Relaxed crystal structures

CuV4O11 (Cm), relaxed in r2SCAN+U+rVV10:
{"group": "Cm", "cell": {"a": 15.026, "b": 3.519, "c": 7.13, "beta": 107.08}, "sites": [["Cu", "2a", 0, 0, 0], ["V", "2a", 0.1118, 0, 0.6699], ["V", "2a", 0.3346, 0, 0.6861], ["V", "2a", 0.6716, 0, 0.3551], ["V", "2a", 0.8758, 0, 0.3326], ["O", "2a", 0.0029, 0, 0.52], ["O", "2a", 0.0981, 0, 0.8908], ["O", "2a", 0.1886, 0, 0.4351], ["O", "2a", 0.2625, 0, 0.8178], ["O", "2a", 0.3736, 0, 0.4053], ["O", "2a", 0.4422, 0, 0.8451], ["O", "2a", 0.5691, 0, 0.1945], ["O", "2a", 0.6385, 0, 0.6143], ["O", "2a", 0.7493, 0, 0.2157], ["O", "2a", 0.8238, 0, 0.5956], ["O", "2a", 0.9109, 0, 0.138]]}

CuV(PO4)2 (P21/m), relaxed in r2SCAN+U+rVV10:
{"group": "P2_1/m", "cell": {"a": 4.726, "b": 5.776, "c": 9.627, "beta": 92.24}, "sites": [["Cu", "2e", 0.0973, 0.25, 0.2171], ["V", "2e", 0.4269, 0.25, 0.72], ["P", "2e", 0.5994, 0.25, 0.4127], ["P", "2e", 0.8721, 0.25, 0.9075], ["O", "2e", 0.1839, 0.25, 0.8724], ["O", "2e", 0.2815, 0.25, 0.3928], ["O", "2e", 0.6834, 0.25, 0.5677], ["O", "2e", 0.8419, 0.25, 0.0622], ["O", "4f", 0.2952, 0.5495, 0.1674], ["O", "4f", 0.2663, 0.5344, 0.6591]]}

CuV(PO4)2 (P-1), relaxed in r2SCAN+U+rVV10:
{"group": "P-1", "cell": {"a": 4.588, "b": 4.744, "c": 6.429, "alpha": 86.02, "beta": 90.73, "gamma": 111.99}, "sites": [["V", "1a", 0, 0, 0], ["Cu", "1b", 0, 0, 0.5], ["P", "2i", 0.6452, 0.3378, 0.2392], ["O", "2i", 0.7663, 0.2296, 0.0479], ["O", "2i", 0.7614, 0.2453, 0.4414], ["O", "2i", 0.7489, 0.6868, 0.2102], ["O", "2i", 0.2776, 0.1888, 0.2332]]}

Cu2VO3(AsO4) (Cm), relaxed in r2SCAN+U+rVV10:
{"group": "Cm", "cell": {"a": 7.053, "b": 8.196, "c": 4.964, "beta": 110.16}, "sites": [["Cu", "4b", 0, 0.1854, 0], ["V", "2a", 0.3295, 0, 0.5403], ["As", "2a", 0.7591, 0, 0.3575], ["O", "2a", 0.1107, 0, 0.2341], ["O", "2a", 0.5295, 0, 0.4037], ["O", "2a", 0.9366, 0, 0.6862], ["O", "4b", 0.2541, 0.329, 0.1639], ["O", "4b", 0.3412, 0.1647, 0.7374]]}

Cu2VO3(AsO4) (P-1), relaxed in r2SCAN+U+rVV10:
{"group": "P-1", "cell": {"a": 5.517, "b": 5.456, "c": 9.909, "alpha": 103.48, "beta": 104.01, "gamma": 95.59}, "sites": [["Cu", "2i", 0.2373, 0.3831, 0.5158], ["Cu", "2i", 0.6366, 0.7729, 0.9883], ["V", "2i", 0.4629, 1.0007, 0.2911], ["As", "2i", -0.0155, 0.5056, 0.2029], ["O", "2i", 0.1638, 0.8033, 0.2487], ["O", "2i", 0.6849, 0.8761, 0.384], ["O", "2i", 0.1043, 0.275, 0.1133], ["O", "2i", 0.452, 0.2956, 0.3921], ["O", "2i", 0.6994, 0.5374, 0.1074], ["O", "2i", 0.529, 0.022, 0.1328], ["O", "2i", 0.9626, 0.4535, 0.3629]]}

Cu2VO3(AsO4) (Cc), relaxed in r2SCAN+U+rVV10:
{"group": "Cc", "cell": {"a": 7.404, "b": 8.125, "c": 9.938, "beta": 111.03}, "sites": [["Cu", "4a", 0.3094, 0.0692, 0.5139], ["Cu", "4a", 0.7086, 0.0705, 0.9869], ["V", "4a", 0.2282, 0.7698, 0.2836], ["As", "4a", 0.7454, 0.7602, 0.1975], ["O", "4a", -0.0208, 0.8238, 0.2313], ["O", "4a", 0.2643, 0.595, 0.3731], ["O", "4a", 0.6874, 0.5834, 0.1091], ["O", "4a", 0.3699, 0.9148, 0.3916], ["O", "4a", 0.6174, 0.9196, 0.1018], ["O", "4a", 0.2822, 0.746, 0.1283], ["O", "4a", 0.7182, 0.7473, 0.3594]]}

Cu2VO3(PO4) (Cm), relaxed in r2SCAN+U+rVV10:
{"group": "Cm", "cell": {"a": 6.461, "b": 8.217, "c": 4.809, "beta": 105.78}, "sites": [["Cu", "4b", 0, 0.183, 0], ["V", "2a", 0.2942, 0, 0.5734], ["P", "2a", 0.7502, 0, 0.3812], ["O", "2a", 0.1402, 0, 0.2116], ["O", "2a", 0.5549, 0, 0.5073], ["O", "2a", 0.95, 0, 0.6471], ["O", "4b", 0.2448, 0.3461, 0.1979], ["O", "4b", 0.3082, 0.171, 0.7649]]}

Cu2VO3(PO4) (Cc), relaxed in r2SCAN+U+rVV10:
{"group": "Cc", "cell": {"a": 7.238, "b": 8.084, "c": 9.701, "beta": 112.22}, "sites": [["Cu", "4a", 0.3094, 0.069, 0.5139], ["Cu", "4a", 0.7194, 0.0673, 0.9882], ["V", "4a", 0.2429, 0.7663, 0.2938], ["P", "4a", 0.7601, 0.7605, 0.2045], ["O", "4a", 0.9863, 0.8081, 0.2525], ["O", "4a", 0.3123, 0.5935, 0.3893], ["O", "4a", 0.7133, 0.5998, 0.119], ["O", "4a", 0.3873, 0.92, 0.3953], ["O", "4a", 0.6431, 0.9077, 0.1128], ["O", "4a", 0.2738, 0.7487, 0.1267], ["O", "4a", 0.7218, 0.7477, 0.3513]]}

Cu2VO3(PO4) (P-1), relaxed in r2SCAN+U+rVV10:
{"group": "P-1", "cell": {"a": 5.367, "b": 5.474, "c": 9.675, "alpha": 104.14, "beta": 104.96, "gamma": 96.17}, "sites": [["Cu", "2i", 0.236, 0.3841, 0.52], ["Cu", "2i", 0.6503, 0.7743, 0.9893], ["V", "2i", 0.47, 0.993, 0.2953], ["P", "2i", -0.0136, 0.5063, 0.2045], ["O", "2i", 0.1727, 0.7728, 0.2531], ["O", "2i", 0.7189, 0.8949, 0.3924], ["O", "2i", 0.099, 0.297, 0.1212], ["O", "2i", 0.4559, 0.2884, 0.3972], ["O", "2i", 0.7208, 0.5395, 0.1122], ["O", "2i", 0.5192, 0.0119, 0.1301], ["O", "2i", 0.9597, 0.4544, 0.3518]]}
